Relaxed structures: I4/mcm Ir3Si(001) on Cmce Ta3I7(001)

4 cells of Ir3Si(001) on 1 of Ta3I7(001), with [010] along [1-10]; the film is strained by +2.3% and −1.3% in the plane and −0.4% along its normal. The learned potential PET-MAD placed the film on the substrate, for up to three pairs of terminations. DFT then relaxed up to 6 Å on each side of the interface, with the rest of the substrate held and the rest of the film rigid, and the same atoms of each slab alone.

The interface (56 I, 72 Ir, 24 Si and 24 Ta atoms), relaxed in r2SCAN+rVV10:
176
Lattice="10.5116 0 0 0.3796 10.5048 0 0 0 51.2" pbc="T T F"
I 1.857 9.152 6.679
I 9.625 6.599 6.869
I 0.45 2.342 7.007
I 8.55 10.258 7.006
Ta 10.327 8.824 8.671
Ta 1.569 0.478 8.77
Ta 9.437 1.113 9.111
I 4.07 9.453 9.776
I 1.393 6.817 9.865
I 2.848 2.674 9.968
I 8.09 7.811 10.026
I 6.852 1.134 10.238
I 9.53 3.704 10.215
Ta 1.444 9.395 10.953
Ta 0.562 1.659 11.369
Ta 9.217 9.992 11.362
I 4.076 6.673 12.985
I 2.313 0.276 13.064
I 10.531 8.203 13.064
I 1.293 4.109 13.186
I 6.738 9.361 13.186
I 5.086 2.951 13.308
I 7.759 5.529 13.308
I 9.142 1.42 13.387
Ta 3.782 4.746 15.012
Ta 6.012 6.897 15.012
Ta 6.51 4.149 15.417
I 1.784 6.363 16.16
I 4.468 8.952 16.16
I 2.645 2.551 16.336
I 8.246 7.953 16.336
I 6.423 1.553 16.512
I 9.107 4.142 16.512
Ta 4.381 6.356 17.255
Ta 4.88 3.608 17.66
Ta 7.109 5.759 17.66
I 1.749 9.085 19.284
I 3.132 4.976 19.363
I 5.805 7.554 19.363
I 4.153 1.143 19.485
I 9.599 6.396 19.485
I 0.36 2.302 19.607
I 8.578 10.228 19.607
I 6.815 3.832 19.686
Ta 1.664 0.506 21.31
Ta 10.325 8.86 21.31
Ta 9.447 1.104 21.715
I 1.357 6.805 22.458
I 4.042 9.394 22.458
I 2.8 2.701 22.634
I 8.091 7.804 22.634
I 6.85 1.11 22.81
I 9.534 3.7 22.81
Ta 1.444 9.401 23.553
Ta 0.566 1.644 23.958
Ta 9.227 9.999 23.958
I 4.076 6.673 25.583
I 2.313 0.276 25.662
I 10.531 8.203 25.662
I 1.293 4.109 25.784
I 6.738 9.361 25.784
I 5.086 2.951 25.906
I 7.759 5.529 25.906
I 9.142 1.42 25.985
Ta 3.759 4.747 27.608
Ta 6.017 6.935 27.604
Ta 6.498 4.175 28.006
I 1.759 6.383 28.776
I 4.476 8.995 28.809
I 2.65 2.55 29.017
I 8.288 8.016 29.046
I 6.454 1.574 29.13
I 9.145 4.229 29.123
Ta 4.404 6.338 29.79
Ta 7.044 5.795 30.175
Ta 4.92 3.67 30.269
I 3.023 5.01 31.997
I 7.159 3.779 32.11
I 5.865 7.59 32.058
I 4.258 1.36 32.204
Ir 5.633 1.199 34.541
Ir 3.83 4.581 34.543
Ir 0.334 1.235 34.597
Ir 2.989 1.941 34.605
Ir 6.4 3.842 34.613
Ir 1.158 3.865 34.636
Ir 9.107 4.586 34.611
Ir 0.529 6.494 34.62
Ir 5.826 6.48 34.555
Ir 9.292 9.845 34.625
Ir 8.281 1.938 34.658
Ir 3.187 7.227 34.653
Ir 8.481 7.21 34.651
Ir 1.344 9.115 34.669
Ir 6.645 9.102 34.652
Ir 4.01 9.817 34.669
Ir 1.965 0.309 36.54
Si 4.635 0.329 36.52
Ir 7.18 0.301 36.52
Si 9.879 0.322 36.525
Ir 9.969 2.929 36.535
Ir 4.701 2.951 36.476
Ir 2.166 5.546 36.533
Si 4.771 5.596 36.492
Ir 7.39 5.57 36.529
Si 10.031 5.565 36.526
Ir 4.884 8.151 36.546
Si 2.066 2.916 36.558
Si 7.346 2.91 36.565
Si 7.529 8.146 36.587
Si 2.265 8.162 36.58
Ir 10.128 8.183 36.551
Ir 3.663 1.275 38.492
Ir 8.903 1.271 38.491
Ir 1.051 1.952 38.506
Ir 6.302 1.959 38.498
Ir 3.081 3.894 38.492
Ir 8.323 3.899 38.497
Ir 0.472 4.577 38.497
Ir 5.713 4.58 38.483
Ir 3.838 6.524 38.513
Ir 9.092 6.525 38.508
Ir 1.237 7.197 38.505
Ir 6.491 7.197 38.515
Ir 3.265 9.152 38.501
Ir 8.513 9.159 38.506
Ir 0.662 9.828 38.502
Ir 5.905 9.824 38.508
Ir 1.963 0.298 40.476
Si 4.595 0.3 40.499
Ir 7.219 0.298 40.476
Si 9.85 0.3 40.499
Si 2.054 2.932 40.456
Ir 4.691 2.927 40.485
Si 7.31 2.932 40.456
Ir 9.947 2.927 40.485
Ir 2.153 5.55 40.476
Si 4.784 5.552 40.499
Ir 7.409 5.55 40.476
Si 10.04 5.552 40.499
Si 2.244 8.184 40.456
Ir 4.881 8.18 40.485
Si 7.5 8.184 40.456
Ir 10.136 8.18 40.485
Ir 3.009 1.939 42.434
Ir 8.264 1.939 42.434
Ir 1.106 3.914 42.444
Ir 6.362 3.914 42.444
Ir 3.198 7.192 42.434
Ir 8.454 7.192 42.434
Ir 1.296 9.166 42.444
Ir 6.551 9.166 42.444
Ir 0.364 1.29 42.452
Ir 5.62 1.29 42.452
Ir 3.755 4.565 42.452
Ir 9.011 4.565 42.452
Ir 0.554 6.542 42.452
Ir 5.809 6.542 42.452
Ir 3.945 9.818 42.452
Ir 9.201 9.818 42.452
Ir 1.967 0.302 44.416
Si 4.595 0.3 44.435
Ir 7.223 0.302 44.416
Si 9.851 0.3 44.435
Ir 4.682 2.924 44.414
Ir 9.938 2.924 44.414
Ir 2.157 5.554 44.416
Si 4.785 5.553 44.435
Ir 7.413 5.554 44.416
Si 10.041 5.553 44.435
Ir 4.872 8.176 44.414
Ir 10.128 8.176 44.414
Si 2.056 2.922 44.457
Si 7.311 2.922 44.457
Si 2.245 8.174 44.457
Si 7.501 8.174 44.457

The strained slab of I4/mcm Ir3Si(001) alone (72 Ir and 24 Si atoms), relaxed in r2SCAN+rVV10:
96
Lattice="10.5116 0 0 0.3796 10.5048 0 0 0 23.04" pbc="T T F"
Ir 0.3 1.238 6.61
Ir 5.555 1.238 6.611
Ir 2.963 1.997 6.629
Ir 8.219 1.997 6.63
Ir 1.152 3.873 6.631
Ir 6.408 3.873 6.63
Ir 3.814 4.63 6.586
Ir 9.071 4.63 6.587
Ir 0.489 6.491 6.608
Ir 5.745 6.491 6.609
Ir 3.153 7.249 6.628
Ir 8.408 7.249 6.629
Ir 1.342 9.126 6.631
Ir 6.598 9.126 6.63
Ir 4.004 9.882 6.585
Ir 9.261 9.881 6.586
Ir 1.981 0.319 8.526
Si 4.576 0.299 8.521
Ir 7.237 0.319 8.526
Si 9.833 0.301 8.521
Ir 4.695 2.952 8.525
Ir 9.95 2.951 8.526
Ir 2.17 5.571 8.526
Si 4.769 5.552 8.521
Ir 7.426 5.571 8.526
Si 10.026 5.554 8.521
Ir 4.884 8.204 8.525
Ir 10.14 8.203 8.525
Si 2.074 2.95 8.57
Si 7.33 2.951 8.57
Si 2.265 8.202 8.57
Si 7.521 8.204 8.57
Ir 3.666 1.298 10.497
Ir 8.922 1.298 10.498
Ir 1.06 1.974 10.495
Ir 6.316 1.974 10.495
Ir 3.083 3.924 10.502
Ir 8.339 3.924 10.502
Ir 0.478 4.602 10.494
Ir 5.734 4.602 10.494
Ir 3.856 6.551 10.496
Ir 9.112 6.55 10.497
Ir 1.25 7.227 10.494
Ir 6.505 7.227 10.494
Ir 3.273 9.176 10.502
Ir 8.529 9.176 10.502
Ir 0.668 9.855 10.493
Ir 5.924 9.855 10.493
Ir 1.973 0.321 12.473
Si 4.605 0.324 12.495
Ir 7.229 0.321 12.473
Si 9.86 0.324 12.495
Si 2.065 2.955 12.453
Ir 4.701 2.951 12.482
Si 7.32 2.955 12.453
Ir 9.957 2.951 12.482
Ir 2.163 5.574 12.473
Si 4.794 5.576 12.495
Ir 7.419 5.574 12.473
Si 10.05 5.576 12.495
Si 2.254 8.208 12.453
Ir 4.891 8.203 12.482
Si 7.51 8.208 12.453
Ir 10.147 8.203 12.482
Ir 0.374 1.313 14.449
Ir 5.63 1.313 14.449
Ir 3.019 1.963 14.431
Ir 8.274 1.963 14.431
Ir 1.116 3.937 14.44
Ir 6.372 3.937 14.44
Ir 3.765 4.589 14.449
Ir 9.021 4.589 14.449
Ir 0.564 6.566 14.449
Ir 5.82 6.566 14.449
Ir 3.208 7.215 14.431
Ir 8.464 7.215 14.431
Ir 1.306 9.189 14.44
Ir 6.561 9.189 14.44
Ir 3.955 9.841 14.449
Ir 9.211 9.841 14.449
Ir 1.978 0.326 16.412
Si 4.605 0.324 16.432
Ir 7.233 0.326 16.412
Si 9.861 0.324 16.432
Ir 4.693 2.947 16.41
Ir 9.948 2.947 16.41
Ir 2.167 5.578 16.412
Si 4.795 5.576 16.432
Ir 7.423 5.578 16.412
Si 10.051 5.576 16.432
Ir 4.882 8.199 16.41
Ir 10.138 8.199 16.41
Si 2.066 2.945 16.453
Si 7.321 2.945 16.453
Si 2.256 8.198 16.453
Si 7.511 8.198 16.453

The interface (56 I, 72 Ir, 24 Si and 24 Ta atoms), relaxed in r2SCAN+rVV10:
176
Lattice="10.5116 0 0 0.3796 10.5048 0 0 0 51.2" pbc="T T F"
I 1.857 9.152 6.641
I 9.625 6.599 6.832
I 0.45 2.342 6.97
I 8.55 10.258 6.969
Ta 10.327 8.824 8.633
Ta 1.569 0.478 8.732
Ta 9.437 1.113 9.074
I 4.07 9.453 9.739
I 1.393 6.817 9.827
I 2.848 2.674 9.93
I 8.09 7.811 9.989
I 6.852 1.134 10.2
I 9.53 3.704 10.177
Ta 1.444 9.395 10.915
Ta 0.562 1.659 11.332
Ta 9.217 9.992 11.324
I 4.076 6.673 12.948
I 2.313 0.276 13.027
I 10.531 8.203 13.027
I 1.293 4.109 13.149
I 6.738 9.361 13.149
I 9.142 1.42 13.349
I 5.086 2.951 13.271
I 7.759 5.529 13.271
Ta 3.782 4.746 14.974
Ta 6.012 6.897 14.974
Ta 6.51 4.149 15.379
I 1.784 6.363 16.122
I 4.468 8.952 16.122
I 2.645 2.551 16.298
I 8.246 7.953 16.298
I 6.423 1.553 16.474
I 9.107 4.142 16.474
Ta 4.381 6.356 17.217
Ta 4.88 3.608 17.622
Ta 7.109 5.759 17.622
I 1.749 9.085 19.247
I 3.132 4.976 19.325
I 5.805 7.554 19.325
I 4.153 1.143 19.447
I 9.599 6.396 19.447
I 0.36 2.302 19.569
I 6.815 3.832 19.648
I 8.578 10.228 19.569
Ta 1.664 0.506 21.273
Ta 10.325 8.86 21.273
Ta 9.447 1.104 21.678
I 1.357 6.805 22.421
I 4.042 9.394 22.421
I 2.8 2.701 22.597
I 8.091 7.804 22.597
I 6.85 1.11 22.773
I 9.534 3.7 22.773
Ta 1.444 9.401 23.516
Ta 0.566 1.644 23.921
Ta 9.227 9.999 23.921
I 4.076 6.673 25.545
I 2.313 0.276 25.624
I 10.531 8.203 25.624
I 1.293 4.109 25.746
I 6.738 9.361 25.746
I 9.142 1.42 25.947
I 5.086 2.951 25.868
I 7.759 5.529 25.868
Ta 3.767 4.711 27.559
Ta 5.99 6.91 27.589
Ta 6.523 4.163 27.951
I 1.769 6.327 28.733
I 4.449 8.938 28.803
I 2.736 2.459 28.897
I 6.564 1.563 28.998
I 9.188 4.266 29.011
I 8.236 8.005 29.059
Ta 4.385 6.247 29.78
Ta 7.056 5.73 30.138
Ta 4.963 3.567 30.23
I 2.966 4.735 31.902
I 4.525 1.234 31.975
I 5.734 7.443 32.05
I 7.322 3.788 32.078
Ir 4.845 1.615 34.606
Ir 2.153 4.295 34.647
Ir 7.726 4.715 34.608
Ir 5.254 6.607 34.616
Si 2.446 1.815 34.722
Si 10.293 4.564 34.704
Si 8.168 7.102 34.72
Si 10.537 9.538 34.738
Ir 10.442 1.413 34.783
Si 7.978 1.611 34.791
Si 5.268 4.187 34.805
Ir 0.255 6.957 34.758
Si 2.817 7.195 34.766
Ir 7.982 9.624 34.754
Ir 2.381 9.71 34.774
Si 5.535 9.676 34.77
Ir 6.712 2.663 36.545
Ir 9.347 3.329 36.516
Ir 4.299 8.58 36.496
Ir 6.895 7.907 36.635
Ir 3.334 0.698 36.742
Ir 1.436 2.662 36.75
Ir 4.064 3.318 36.652
Ir 3.537 5.925 36.681
Ir 9.573 8.559 36.687
Ir 5.967 0.072 36.768
Ir 0.879 5.286 36.811
Ir 6.15 5.284 36.798
Ir 8.807 5.98 36.772
Ir 1.678 7.916 36.834
Ir 0.676 0.021 36.916
Ir 8.606 0.696 36.856
Ir 7.776 4.26 38.649
Ir 5.214 6.988 38.645
Si 5.243 9.495 38.643
Si 2.385 1.673 38.72
Ir 5.041 1.718 38.662
Ir 10.284 1.747 38.702
Si 7.569 1.779 38.711
Si 5.052 4.241 38.679
Si 10.28 4.229 38.66
Ir 2.528 4.306 38.688
Si 2.649 6.877 38.726
Ir 10.476 6.929 38.714
Si 7.809 6.992 38.708
Ir 7.933 9.514 38.68
Si 10.47 9.458 38.728
Ir 2.75 9.554 38.706
Ir 4.003 0.046 40.678
Ir 9.259 0.046 40.678
Ir 1.394 0.703 40.67
Ir 6.65 0.703 40.67
Ir 3.444 2.676 40.667
Ir 8.7 2.676 40.667
Ir 0.834 3.328 40.67
Ir 6.09 3.328 40.67
Ir 4.193 5.298 40.678
Ir 9.449 5.298 40.678
Ir 1.584 5.956 40.67
Ir 6.84 5.956 40.67
Ir 3.634 7.929 40.667
Ir 8.89 7.929 40.667
Ir 1.024 8.581 40.67
Ir 6.28 8.581 40.67
Si 2.428 1.688 42.578
Ir 5.047 1.689 42.626
Si 7.684 1.688 42.578
Ir 10.303 1.689 42.626
Ir 2.51 4.31 42.626
Si 5.148 4.308 42.648
Ir 7.766 4.31 42.626
Si 10.403 4.308 42.648
Si 2.618 6.94 42.578
Ir 5.237 6.941 42.626
Si 7.873 6.94 42.578
Ir 10.493 6.941 42.626
Ir 2.699 9.562 42.626
Si 5.337 9.56 42.648
Ir 7.955 9.562 42.626
Si 10.593 9.56 42.648
Ir 3.337 0.729 44.513
Ir 8.593 0.729 44.513
Ir 1.491 2.639 44.51
Ir 6.747 2.639 44.51
Ir 3.527 5.981 44.513
Ir 8.783 5.981 44.513
Ir 1.681 7.892 44.51
Ir 6.937 7.892 44.51
Ir 0.681 0.011 44.557
Ir 5.937 0.011 44.557
Ir 4.148 3.36 44.556
Ir 9.403 3.36 44.556
Ir 0.871 5.264 44.557
Ir 6.127 5.264 44.557
Ir 4.338 8.612 44.556
Ir 9.593 8.612 44.556

The strained slab of I4/mcm Ir3Si(001) alone (72 Ir and 24 Si atoms), relaxed in r2SCAN+rVV10:
96
Lattice="10.5116 0 0 0.3796 10.5048 0 0 0 23.04" pbc="T T F"
Si 10.192 4.104 6.607
Si 5.126 9.357 6.608
Si 7.253 1.276 6.709
Si 2.414 1.679 6.653
Ir 10.535 1.671 6.691
Ir 4.885 1.975 6.681
Ir 2.8 4.138 6.682
Si 5.202 4.364 6.726
Ir 7.773 4.544 6.691
Si 2.186 6.528 6.709
Ir 5.469 6.924 6.691
Si 7.859 6.932 6.653
Ir 10.33 7.228 6.681
Ir 8.245 9.39 6.682
Si 10.647 9.617 6.726
Ir 2.707 9.796 6.691
Ir 5.968 0.037 8.412
Ir 0.902 5.289 8.411
Ir 8.647 0.73 8.644
Ir 6.758 2.69 8.642
Ir 9.373 3.32 8.647
Ir 3.582 5.983 8.644
Ir 1.693 7.943 8.641
Ir 4.307 8.572 8.647
Ir 0.739 0.061 8.74
Ir 3.396 0.735 8.722
Ir 1.506 2.693 8.721
Ir 6.184 5.314 8.74
Ir 8.842 5.987 8.722
Ir 6.952 7.946 8.721
Ir 4.161 3.363 8.841
Ir 9.607 8.615 8.841
Ir 5.102 1.633 10.627
Si 7.686 1.696 10.646
Ir 10.302 1.716 10.642
Ir 7.806 4.308 10.643
Ir 2.468 4.366 10.628
Si 10.445 4.359 10.592
Si 2.62 6.948 10.646
Ir 10.548 6.885 10.627
Ir 5.236 6.969 10.642
Ir 2.74 9.56 10.643
Si 5.379 9.611 10.592
Ir 7.914 9.618 10.628
Si 2.434 1.699 10.687
Si 5.211 4.381 10.694
Si 7.88 6.952 10.687
Si 10.657 9.633 10.694
Ir 4.014 0.05 12.634
Ir 9.269 0.05 12.634
Ir 1.404 0.708 12.627
Ir 6.66 0.708 12.627
Ir 3.454 2.681 12.623
Ir 8.71 2.681 12.623
Ir 0.845 3.332 12.627
Ir 6.101 3.332 12.627
Ir 4.203 5.302 12.634
Ir 9.459 5.302 12.634
Ir 1.594 5.96 12.627
Ir 6.85 5.96 12.627
Ir 3.644 7.933 12.623
Ir 8.9 7.933 12.623
Ir 1.034 8.585 12.627
Ir 6.29 8.585 12.627
Si 2.438 1.692 14.535
Si 7.694 1.692 14.535
Si 2.628 6.944 14.535
Si 7.884 6.944 14.535
Ir 5.057 1.693 14.582
Ir 10.313 1.693 14.582
Ir 2.52 4.314 14.582
Si 5.158 4.312 14.604
Ir 7.776 4.314 14.582
Si 10.414 4.312 14.604
Ir 5.247 6.946 14.582
Ir 10.503 6.946 14.582
Ir 2.71 9.566 14.582
Si 5.348 9.564 14.604
Ir 7.966 9.566 14.582
Si 10.604 9.564 14.604
Ir 0.692 0.016 16.513
Ir 5.947 0.016 16.513
Ir 3.348 0.733 16.469
Ir 8.604 0.733 16.469
Ir 1.501 2.643 16.466
Ir 6.757 2.643 16.466
Ir 4.158 3.364 16.512
Ir 9.414 3.364 16.512
Ir 0.881 5.268 16.513
Ir 6.137 5.268 16.513
Ir 3.538 5.986 16.469
Ir 8.793 5.986 16.469
Ir 1.691 7.896 16.466
Ir 6.947 7.896 16.466
Ir 4.348 8.616 16.512
Ir 9.604 8.616 16.512
